Relaxed structures: F-43m CdS(110) on R-3m LaSb5O12(10-14)

3 cells of CdS(110) on 1 of LaSb5O12(10-14), with [1-1-2] along [1-210]; the film is strained by +1.5% and −1.2% in the plane and −0.2% along its normal. The learned potential PET-MAD placed the film on the substrate, for up to three pairs of terminations. DFT then relaxed up to 6 Å on each side of the interface, with the rest of the substrate held and the rest of the film rigid, and the same atoms of each slab alone.

The interface (33 Cd, 6 La, 72 O, 33 S and 30 Sb atoms), relaxed in r2SCAN+rVV10:
174
Lattice="7.285 0 0 0 10.0328 0 0 0 57.6" pbc="T T F"
O 6.77 6.853 7.152
Sb 1.395 6.345 7.436
O 0.045 0.133 8.054
Sb 0.007 2.056 8.121
O 6.149 7.578 8.238
O 1.693 7.929 8.486
O 1.347 5.138 9.025
O 1.456 2.24 9.427
O 5.78 2.18 9.383
O 5.606 5.07 9.422
Sb 0.101 8.704 9.351
La 3.761 3.837 9.632
O 3.626 1.197 10.386
Sb 7.187 5.265 10.531
O 5.926 9.453 10.523
O 0.037 7.252 10.737
O 1.364 9.505 10.659
Sb 5.441 1.246 11.121
Sb 1.82 1.316 11.161
O 3.579 5.37 11.526
Sb 3.642 7.369 11.527
O 4.994 3.119 11.711
O 2.269 3.16 11.712
O 7.256 1.448 11.873
La 0.008 8.916 12.839
O 5.054 0.375 12.858
O 2.187 0.461 12.916
Sb 3.637 3.921 12.909
O 5.095 7.429 12.858
O 2.218 7.477 12.886
O 0 6.421 13.858
O 2.272 4.724 14.062
O 5.013 4.724 14.062
Sb 3.642 0.519 14.265
O 3.642 2.501 14.264
Sb 1.821 6.568 14.607
Sb 5.464 6.568 14.607
O 0 0.602 14.95
Sb 0 2.583 14.948
O 1.371 8.411 15.152
O 5.914 8.411 15.152
O 3.642 6.715 15.356
O 1.438 2.691 16.307
O 5.847 2.691 16.307
La 3.642 4.196 16.326
O 1.438 5.702 16.345
O 5.847 5.702 16.345
Sb 0 9.213 16.326
O 3.642 1.678 17.296
O 1.371 10.014 17.5
O 5.914 10.014 17.5
Sb 0 5.809 17.704
O 0 7.791 17.702
Sb 1.821 1.825 18.045
Sb 5.464 1.825 18.045
O 3.642 5.891 18.388
Sb 3.642 7.873 18.387
O 2.272 3.668 18.59
O 5.013 3.668 18.59
O 0 1.972 18.794
O 2.204 7.98 19.745
O 5.081 7.98 19.745
O 2.204 0.959 19.783
O 5.081 0.959 19.783
Sb 3.642 4.47 19.764
La 0 9.486 19.764
O 0 6.968 20.735
O 2.272 5.271 20.938
O 5.013 5.271 20.938
Sb 3.642 1.066 21.142
O 3.642 3.048 21.141
Sb 1.821 7.114 21.483
Sb 5.464 7.114 21.483
O 0 1.149 21.826
Sb 0 3.13 21.825
O 1.371 8.958 22.029
O 5.914 8.958 22.029
O 3.642 7.261 22.232
O 1.454 3.236 23.159
O 5.876 3.251 23.228
La 3.656 4.751 23.248
O 1.436 6.212 23.205
O 5.846 6.273 23.242
Sb 0.004 9.763 23.182
O 3.648 2.224 24.185
O 1.396 0.544 24.314
O 5.94 0.509 24.374
Sb 0.025 6.349 24.556
O 0.142 8.329 24.564
Sb 1.813 2.387 24.905
Sb 5.461 2.349 24.96
O 2.198 4.24 25.442
O 4.917 4.164 25.534
O 3.546 6.434 25.473
Sb 3.693 8.425 25.547
O 7.283 2.469 25.676
La 0.228 9.965 26.5
O 2.191 1.486 26.606
O 5.426 8.369 26.628
O 5.124 1.389 26.677
Sb 3.51 4.93 26.747
O 2.391 8.707 26.963
O 1.995 5.651 27.923
O 4.906 5.67 27.903
Sb 3.672 1.513 27.993
O 3.442 3.442 27.999
Sb 6.086 7.242 28.134
Cd 2.8 8.557 29.276
O 4.931 8.098 29.377
S 2.294 6.011 29.514
S 0.434 9.515 29.472
S 5.376 2.505 30.018
Cd 4.526 4.838 30.003
Cd 0.382 1.702 30.386
Cd 5.923 8.636 31.366
Cd 1.027 5.274 31.725
S 5.979 6.071 31.702
S 3.529 9.416 31.751
Cd 3.989 1.781 32.003
S 1.65 2.865 32.057
S 7.168 9.418 33.627
S 2.377 6.164 33.721
Cd 4.793 5.411 33.839
Cd 2.328 8.713 33.83
Cd 0.078 1.876 33.866
S 5.046 2.885 33.967
Cd 3.642 2.029 35.862
S 1.232 2.838 35.86
Cd 1.214 5.373 35.862
S 6.089 6.182 35.86
Cd 6.07 8.718 35.862
S 3.661 9.526 35.86
Cd 0 2.029 37.93
S 4.875 2.838 37.928
Cd 4.856 5.373 37.93
S 2.447 6.182 37.928
Cd 2.428 8.718 37.93
S 0.018 9.526 37.928
Cd 3.642 2.029 39.997
S 1.232 2.838 39.995
Cd 1.214 5.373 39.997
S 6.089 6.182 39.995
Cd 6.07 8.718 39.997
S 3.661 9.526 39.995
Cd 0 2.029 42.065
S 4.875 2.838 42.063
Cd 4.856 5.373 42.065
S 2.447 6.182 42.063
Cd 2.428 8.718 42.065
S 0.018 9.526 42.063
Cd 3.642 2.029 44.132
S 1.232 2.838 44.13
Cd 1.214 5.373 44.132
S 6.089 6.182 44.13
Cd 6.07 8.718 44.132
S 3.661 9.526 44.13
Cd 7.239 2.012 46.136
Cd 4.811 5.356 46.136
Cd 2.382 8.701 46.136
S 4.834 2.821 46.228
S 2.406 6.165 46.228
S 7.262 9.509 46.228
S 1.21 2.831 48.197
S 6.067 6.176 48.197
S 3.639 9.52 48.197
Cd 3.614 2.014 48.366
Cd 1.186 5.359 48.366
Cd 6.042 8.703 48.366
Cd 6.9 1.805 49.803
Cd 4.471 5.149 49.803
Cd 2.043 8.493 49.803
S 4.753 2.794 50.457
S 2.325 6.138 50.457
S 7.181 9.483 50.457

The strained slab of F-43m CdS(110) alone (33 Cd and 33 S atoms), relaxed in r2SCAN+rVV10:
66
Lattice="7.285 0 0 0 10.0328 0 0 0 34.56" pbc="T T F"
S 4.748 2.79 6.819
S 2.319 6.134 6.819
S 7.176 9.478 6.819
Cd 6.896 1.801 7.467
Cd 4.467 5.146 7.467
Cd 2.039 8.49 7.467
Cd 3.605 2.014 8.91
Cd 1.176 5.358 8.91
Cd 6.033 8.703 8.91
S 1.2 2.829 9.079
S 6.056 6.174 9.079
S 3.628 9.518 9.078
Cd 7.225 2.011 11.137
S 4.82 2.82 11.05
Cd 4.797 5.356 11.137
S 2.392 6.164 11.05
Cd 2.369 8.7 11.137
S 7.248 9.508 11.05
Cd 3.625 2.03 13.146
S 1.215 2.839 13.145
Cd 1.196 5.375 13.146
S 6.072 6.183 13.145
Cd 6.053 8.719 13.146
S 3.644 9.527 13.145
Cd 7.267 2.03 15.214
S 4.858 2.839 15.212
Cd 4.839 5.375 15.214
S 2.429 6.183 15.212
Cd 2.411 8.719 15.214
S 0.001 9.527 15.212
Cd 3.625 2.03 17.281
S 1.215 2.839 17.279
Cd 1.196 5.375 17.281
S 6.072 6.183 17.279
Cd 6.053 8.719 17.281
S 3.644 9.527 17.279
Cd 7.267 2.03 19.349
S 4.858 2.839 19.347
Cd 4.839 5.375 19.349
S 2.429 6.183 19.347
Cd 2.411 8.719 19.349
S 0.001 9.527 19.347
Cd 3.625 2.03 21.416
S 1.215 2.839 21.414
Cd 1.196 5.375 21.416
S 6.072 6.183 21.414
Cd 6.053 8.719 21.416
S 3.644 9.527 21.414
Cd 7.222 2.013 23.421
Cd 4.793 5.357 23.421
Cd 2.365 8.702 23.421
S 4.817 2.822 23.512
S 2.388 6.166 23.512
S 7.245 9.51 23.512
S 1.193 2.832 25.481
S 6.05 6.177 25.481
S 3.622 9.521 25.481
Cd 3.597 2.016 25.65
Cd 1.168 5.36 25.65
Cd 6.025 8.704 25.65
Cd 6.883 1.806 27.088
Cd 4.454 5.15 27.088
Cd 2.026 8.494 27.088
S 4.736 2.795 27.741
S 2.307 6.14 27.741
S 7.164 9.484 27.741
